Relaxed structures from a DFT study of the aqueous cleavage of the Si-Ge bond of Si(OSiH3)(GeH3)2-GeH3 (a cluster model of SiGe under its native oxide) by F⁻; 3 further explicit waters

They can include metastable forms and fragments. Learned potentials proposed many of the starting structures.

The reactants' complex (1 F, 3 Ge, 18 H, 4 O and 2 Si atoms, charge -1, singlet), relaxed in B3LYP-D4 in a continuum of water:
28
pbc="F F F"
Si -0.084 2.545 1.096
O 0.18 0.919 0.901
Si 1.284 -0.067 0.115
Ge 3.512 0.669 0.612
Ge 0.933 0.067 -2.251
Ge 1.023 -2.311 0.904
F -3.511 -0.651 0.023
O -2.454 -2.436 -1.53
O -2.794 1.529 -1.19
O -1.996 -0.582 2.14
H -1.386 2.708 1.776
H -0.094 3.218 -0.224
H 1.002 3.118 1.928
H 3.823 0.564 2.12
H 4.527 -0.203 -0.156
H 3.716 2.138 0.182
H 1.802 -0.991 -2.964
H 1.327 1.457 -2.793
H -0.544 -0.19 -2.618
H 2.196 -3.15 0.353
H -0.293 -2.967 0.445
H 1.077 -2.355 2.446
H -2.855 -1.752 -0.922
H -1.552 -2.556 -1.197
H -3.064 0.688 -0.725
H -1.964 1.305 -1.635
H -1.217 -0.094 1.821
H -2.593 -0.621 1.343

The products' complex (1 F, 3 Ge, 18 H, 4 O and 2 Si atoms, charge -1, singlet), relaxed in B3LYP-D4 in a continuum of water:
28
pbc="F F F"
Si 2.318 -0.843 1.89
O 1.315 -0.848 0.609
Si -0.421 -0.86 0.281
Ge -0.851 1.27 1.322
Ge -0.873 -2.907 1.463
Ge 2.55 1.761 -1.622
F -2.203 -0.877 -0.132
O -0.146 -0.941 -1.393
O -1.318 0.96 -3.067
O -3.624 1.024 -1.392
H 3.127 0.402 1.928
H 3.256 -1.996 1.819
H 1.568 -0.938 3.174
H 0.376 1.884 2.048
H -1.971 1.18 2.393
H -1.337 2.349 0.32
H 0.374 -3.58 2.098
H -1.513 -3.979 0.541
H -1.884 -2.715 2.625
H 2.415 0.439 -2.398
H 2.971 2.876 -2.598
H 3.625 1.607 -0.534
H -3.585 1.813 -0.83
H 0.803 -0.936 -1.589
H -0.87 0.289 -2.505
H -2.165 1.106 -2.596
H -3.143 0.335 -0.878
H 1.206 2.126 -0.977

An intermediate (1 F, 3 Ge, 18 H, 4 O and 2 Si atoms, charge -1, singlet), relaxed in B3LYP-D4 in a continuum of water:
28
pbc="F F F"
Si -1.748 -1.757 -0.878
O -0.58 -0.595 -1.002
Si 0.941 -0.414 -0.256
Ge 1.7 0.813 -2.332
Ge 2.621 -2.108 -0.541
Ge 1.448 1.463 1.156
F 0.269 -1.344 1.17
O -2.011 1.9 -1.028
O -2.298 2.092 1.739
O -1.554 -0.306 2.856
H -1.143 -3.11 -0.844
H -2.599 -1.566 0.32
H -2.6 -1.636 -2.086
H 1.721 -0.081 -3.618
H 3.134 1.439 -2.329
H 0.799 2.014 -2.771
H 2.865 -3.045 0.671
H 2.262 -3.029 -1.736
H 3.988 -1.47 -0.896
H 1.126 1.313 2.665
H 0.743 2.753 0.672
H 2.968 1.751 1.052
H -2.124 1.974 -0.052
H -2.313 -0.907 2.813
H -3.224 2.228 1.989
H -1.455 1.106 -1.139
H -2.049 1.226 2.148
H -0.885 -0.707 2.254

An intermediate (1 F, 3 Ge, 18 H, 4 O and 2 Si atoms, charge -1, singlet), relaxed in B3LYP-D4 in a continuum of water:
28
pbc="F F F"
Si -2.053 1.234 3.014
O -1.095 -0.071 2.71
Si -0.121 -0.848 1.632
Ge -1.422 -1.644 -0.214
Ge 1.89 0.402 1.291
Ge -0.944 2.256 -1.002
F 0.313 -2.183 2.49
O 1.755 -1.491 -2.826
O 1.584 1.239 -3.026
O 1.867 -2.495 -0.245
H -1.267 2.486 2.941
H -2.583 1.065 4.389
H -3.181 1.289 2.055
H -1.338 -3.184 -0.313
H -0.955 -1.049 -1.553
H -2.905 -1.264 -0.007
H 1.76 1.798 1.94
H 2.214 0.596 -0.198
H 3.083 -0.317 1.96
H -0.817 1.329 0.305
H -1.244 3.588 -0.16
H -2.492 1.904 -1.222
H 1.663 -0.508 -2.892
H 0.944 -1.84 -3.225
H 0.835 1.607 -2.48
H 1.383 1.519 -3.933
H 1.32 -3.294 -0.27
H 1.806 -2.126 -1.159

An intermediate (1 F, 3 Ge, 18 H, 4 O and 2 Si atoms, charge -1, singlet), relaxed in B3LYP-D4 in a continuum of water:
28
pbc="F F F"
Si -2.405 -1.158 0.734
O -1.106 -0.424 0.006
Si -0.785 1.214 -0.237
Ge -0.3 2.522 1.711
Ge -0.607 1.992 -2.496
Ge 1.735 -1.361 2.161
F -2.466 1.638 -0.152
O 1.97 -0.711 -2.409
O 1.179 0.74 -0.313
O 0.448 -2.517 -1.068
H -2.005 -2.56 0.988
H -3.593 -1.145 -0.151
H -2.732 -0.494 2.017
H -0.994 1.904 2.948
H 1.199 2.67 2.048
H -0.88 3.948 1.551
H -1.129 0.91 -3.471
H 0.829 2.352 -2.933
H -1.486 3.246 -2.703
H 1.7 -2.821 1.484
H 2.732 -1.796 3.335
H 0.402 -1.602 3.013
H 1.518 -1.507 -2.03
H 2.917 -0.917 -2.382
H 0.959 -2.789 -0.283
H 1.474 0.187 0.483
H 1.512 0.243 -1.117
H -0.086 -1.764 -0.733

A reactant or product on its own (3 Ge, 12 H, 1 O and 2 Si atoms, singlet), relaxed in B3LYP-D4 in a continuum of water:
18
pbc="F F F"
Si 1.829 0.213 2.21
O 1.259 -0.197 0.722
Si -0.044 -0.115 -0.31
Ge -0.592 2.18 -0.731
Ge 0.579 -1.211 -2.343
Ge -1.929 -1.213 0.685
H 1.055 -0.493 3.261
H 1.708 1.677 2.415
H 3.252 -0.189 2.279
H -1.768 2.268 -1.726
H 0.607 2.945 -1.332
H -1.011 2.899 0.57
H 0.948 -2.688 -2.084
H 1.795 -0.519 -2.996
H -0.594 -1.173 -3.344
H -3.136 -1.164 -0.276
H -1.616 -2.694 0.992
H -2.34 -0.528 2.007

A reactant or product on its own (1 F, 2 Ge, 9 H, 1 O and 2 Si atoms, singlet), relaxed in B3LYP-D4 in a continuum of water:
15
pbc="F F F"
F -1.027 1.398 -1.527
Si -0.412 0.195 -0.598
Ge -0.171 -1.723 -2.007
Ge -1.865 -0.034 1.296
O 1.072 0.702 -0.136
Si 2.098 1.396 0.955
H 0.766 -1.404 -3.189
H -1.542 -2.163 -2.556
H 0.431 -2.883 -1.191
H -1.999 1.308 2.044
H -3.262 -0.494 0.839
H -1.29 -1.087 2.263
H 1.442 1.455 2.283
H 2.435 2.764 0.496
H 3.324 0.571 1.029
